Relaxed crystal structures

BaSi4O9 (Pbcm), relaxed in r2SCAN:
{"group": "Pbcm", "cell": {"a": 4.731, "b": 22.176, "c": 7.904}, "sites": [["Ba", "4d", 0.2043, 0.0273, 0.75], ["Si", "8e", 0.6448, 0.1101, 0.0539], ["Si", "8e", 0.1226, 0.1855, 0.9439], ["O", "4d", 0.5549, 0.0953, 0.25], ["O", "4d", 1.0163, 0.1874, 0.75], ["O", "8e", 0.7644, 0.0514, 0.9659], ["O", "8e", 0.8574, 0.168, 0.0609], ["O", "8e", 0.3589, 0.1329, 0.9551], ["O", "4c", 0.2502, 0.25, 0]]}

SrSi4O9 (Pbcm), relaxed in r2SCAN:
{"group": "Pbcm", "cell": {"a": 4.696, "b": 21.312, "c": 7.82}, "sites": [["Sr", "4d", 0.1583, 0.0256, 0.75], ["Si", "8e", 0.6316, 0.1052, 0.0526], ["Si", "8e", 0.1067, 0.1834, 0.9449], ["O", "4d", 0.5436, 0.0876, 0.25], ["O", "4d", -0.0044, 0.1856, 0.75], ["O", "8e", 0.7701, 0.0463, 0.9638], ["O", "8e", 0.8379, 0.1669, 0.0636], ["O", "8e", 0.3402, 0.1273, 0.953], ["O", "4c", 0.2428, 0.25, 0]]}

BaSi4O9 (C2/m), relaxed in r2SCAN:
{"group": "C2/m", "cell": {"a": 22.679, "b": 7.808, "c": 4.716, "beta": 102.74}, "sites": [["Ba", "4i", 0.2234, 0, 0.1814], ["Si", "8j", 0.1386, 0.3011, 0.5256], ["Si", "8j", 0.0613, 0.1978, 0.9286], ["O", "4i", 0.1531, 0.5, 0.4531], ["O", "4i", 0.0513, 0, 0.827], ["O", "8j", 0.1977, 0.2134, 0.708], ["O", "8j", 0.0799, 0.3054, 0.6725], ["O", "8j", 0.1168, 0.2024, 0.2121], ["O", "4g", 0, 0.2738, 0]]}

BaSi4O9 (C2/m), relaxed in PBE0:
{"group": "C2/m", "cell": {"a": 22.761, "b": 7.847, "c": 4.757, "beta": 102.83}, "sites": [["Ba", "4i", 0.2234, 0, 0.176], ["Si", "8j", 0.1389, 0.3014, 0.5355], ["Si", "8j", 0.0621, 0.1976, 0.9386], ["O", "4i", 0.1533, 0.5, 0.4697], ["O", "4i", 0.0538, 0, 0.8428], ["O", "8j", 0.198, 0.2142, 0.7135], ["O", "8j", 0.0809, 0.303, 0.6839], ["O", "8j", 0.1168, 0.2063, 0.2222], ["O", "4g", 0, 0.2707, 0]]}

CaSi4O9 (C2/m), relaxed in r2SCAN:
{"group": "C2/m", "cell": {"a": 20.972, "b": 7.607, "c": 4.695, "beta": 103.32}, "sites": [["Ca", "4i", 0.2276, 0, 0.0958], ["Si", "8j", 0.1477, 0.2969, 0.5175], ["Si", "8j", 0.064, 0.2017, 0.9155], ["O", "4i", 0.1676, 0.5, 0.4614], ["O", "4i", 0.0498, 0, 0.8146], ["O", "8j", 0.2077, 0.2071, 0.7307], ["O", "8j", 0.0819, 0.3068, 0.6484], ["O", "8j", 0.1268, 0.2, 0.1961], ["O", "4g", 0, 0.2852, 0]]}

CaSi4O9 (P-1), relaxed in r2SCAN:
{"group": "P-1", "cell": {"a": 12.118, "b": 7.449, "c": 4.703, "alpha": 94.78, "beta": 106.2, "gamma": 67.86}, "sites": [["Ca", "2i", 0.467, 0.7532, 0.109], ["Si", "2i", 0.3057, 0.0709, 0.5164], ["Si", "2i", 0.259, 0.5095, 0.6521], ["Si", "2i", 0.1461, 0.072, 0.9003], ["Si", "2i", 0.1043, 0.6967, 1.0265], ["O", "2i", 0.3212, 0.2805, 0.5713], ["O", "2i", 0.1071, 0.8882, 0.8946], ["O", "2i", 0.4306, 0.9035, 0.6728], ["O", "2i", 0.3712, 0.5532, 0.8714], ["O", "2i", 0.1793, 0.0882, 0.5974], ["O", "2i", 0.1483, 0.5264, 0.8001], ["O", "2i", 0.276, 0.0353, 0.1566], ["O", "2i", 0.1989, 0.6427, 0.3515], ["O", "2i", 0.0351, 0.2628, -0.0412]]}

CaSi4O9 (P21/c), relaxed in r2SCAN:
{"group": "P2_1/c", "cell": {"a": 4.782, "b": 21.561, "c": 7.665, "beta": 93.9}, "sites": [["Ca", "4e", 0.1227, 0.0179, 0.2293], ["Si", "4e", 0.6554, 0.0949, 0.4696], ["Si", "4e", 0.7804, 0.119, 0.8698], ["Si", "4e", 0.1403, 0.1721, 0.3645], ["Si", "4e", 0.2467, 0.1947, 0.9718], ["O", "4e", 0.6676, 0.0874, 0.6828], ["O", "4e", 0.1181, 0.1821, 0.1571], ["O", "4e", 0.7461, 0.0331, 0.3794], ["O", "4e", 0.9061, 0.062, 0.981], ["O", "4e", 0.8327, 0.1574, 0.4265], ["O", "4e", 0.0133, 0.1711, 0.824], ["O", "4e", 0.3267, 0.1096, 0.4032], ["O", "4e", 0.5306, 0.156, 0.9582], ["O", "4e", 0.2925, 0.2313, 0.4571]]}

CaSi4O9 (P321), relaxed in r2SCAN:
{"group": "P321", "cell": {"a": 10.826, "c": 4.496}, "sites": [["Ca", "3e", 0.6742, 0, 0], ["Si", "1a", 0, 0, 0], ["Si", "2d", "1/3", "2/3", 0.8896], ["Si", "3f", 0.1824, 0, 0.5], ["Si", "6g", 0.4889, 0.1474, 0.6033], ["O", "6g", 0.1545, 0.0877, 0.2365], ["O", "6g", 0.326, 0.1092, 0.696], ["O", "3f", 0.4827, 0, 0.5], ["O", "6g", 0.5968, 0.1805, 0.881], ["O", "6g", 0.5135, 0.2555, 0.3323]]}

BaSi4O9 (P321), relaxed in r2SCAN:
{"group": "P321", "cell": {"a": 11.266, "c": 4.487}, "sites": [["Ba", "3e", 0.6657, 0, 0], ["Si", "1a", 0, 0, 0], ["Si", "2d", "1/3", "2/3", 0.9031], ["Si", "3f", 0.1812, 0, 0.5], ["Si", "6g", 0.4828, 0.1477, 0.5875], ["O", "6g", 0.1491, 0.0778, 0.2343], ["O", "6g", 0.3251, 0.1115, 0.67], ["O", "3f", 0.4711, 0, 0.5], ["O", "6g", 0.5842, 0.186, 0.8691], ["O", "6g", 0.518, 0.2586, 0.3241]]}

SrSi4O9 (P321), relaxed in r2SCAN:
{"group": "P321", "cell": {"a": 11.029, "c": 4.489}, "sites": [["Sr", "3e", 0.6695, 0, 0], ["Si", "1a", 0, 0, 0], ["Si", "2d", "1/3", "2/3", 0.8966], ["Si", "3f", 0.1816, 0, 0.5], ["Si", "6g", 0.4858, 0.1477, 0.5955], ["O", "6g", 0.152, 0.0831, 0.2354], ["O", "6g", 0.3255, 0.1107, 0.6841], ["O", "3f", 0.477, 0, 0.5], ["O", "6g", 0.5905, 0.183, 0.8752], ["O", "6g", 0.5154, 0.2574, 0.3278]]}

CaSi4O9 (C2), relaxed in r2SCAN:
{"group": "C2", "cell": {"a": 6.908, "b": 10.782, "c": 4.407, "beta": 115.37}, "sites": [["Ca", "2a", 0, 0, 0], ["Si", "2a", 0, 0.6862, 0], ["Si", "2b", 0, 0.5019, 0.5], ["Si", "4c", 0.2199, 0.2839, 0.315], ["O", "2a", 0, 0.2358, 0], ["O", "4c", 0.1113, 0.8097, 0.8449], ["O", "4c", 0.1292, 0.5718, 0.856], ["O", "4c", 0.1874, 0.4165, 0.4695], ["O", "4c", 0.2259, 0.6821, 0.3925]]}
